Relaxed point defects in TmCuSb2 (P4/nmm)

Each is one defect in a periodic cell, named by the atoms that it adds and removes. Nearby atoms may have rearranged, and its site needn't be the most stable one. Unless it was free, the lattice is the bulk crystal's, which may come from another functional.

One Cu vacancy (Cu11Sb24Tm12), relaxed in r2SCAN:
47
Lattice="-4.2292 8.4584 0 0 -4.2292 -9.9236 -8.4584 -4.2292 9.9236" pbc="T T T"
Sb -5.31 3.146 -8.303
Tm -3.175 -3.179 -7.405
Tm -3.145 1.061 -7.422
Sb -5.299 -3.179 -4.955
Sb -3.175 -1.057 -4.959
Sb -5.284 1.058 -4.967
Sb -3.163 3.175 -4.984
Sb -5.274 5.286 -4.97
Sb -7.403 3.171 -4.939
Tm -5.281 -5.292 -2.45
Tm -9.518 -1.039 -2.455
Tm -5.294 -1.019 -2.505
Tm -1.04 -1.031 -2.509
Tm -5.297 3.155 -2.506
Sb -7.399 -3.167 -1.635
Sb -3.16 -3.141 -1.611
Sb -3.167 1.066 -1.598
Sb -3.174 5.27 -1.615
Sb -7.373 -7.4 -1.496
Sb -7.424 1.065 -1.486
Cu -7.451 -5.247 -0.006
Cu -9.499 -3.235 -0.023
Cu -5.292 -3.122 -0.023
Cu -11.686 -1.094 0.001
Cu -7.354 -1.091 -0.003
Cu -3.182 -1.041 0.003
Cu -1.072 1.03 0.022
Cu -5.254 1.065 0.026
Cu -7.361 3.225 0
Cu -3.182 3.175 0.005
Cu -5.278 5.274 -0.001
Sb -9.513 -1.046 1.473
Sb -9.522 3.153 1.482
Sb -9.529 -5.301 1.614
Sb -5.278 -1.057 1.622
Sb -5.277 3.181 1.624
Tm -11.612 1.044 2.447
Tm -7.399 -3.179 2.501
Tm -7.423 1.059 2.453
Tm -7.437 5.269 2.517
Sb -9.513 1.061 4.95
Sb -9.515 -3.18 4.956
Sb -7.409 -1.063 4.954
Sb -11.618 3.178 4.954
Sb -7.412 3.182 4.965
Sb -9.517 5.291 4.989
Tm -9.504 -1.081 7.408
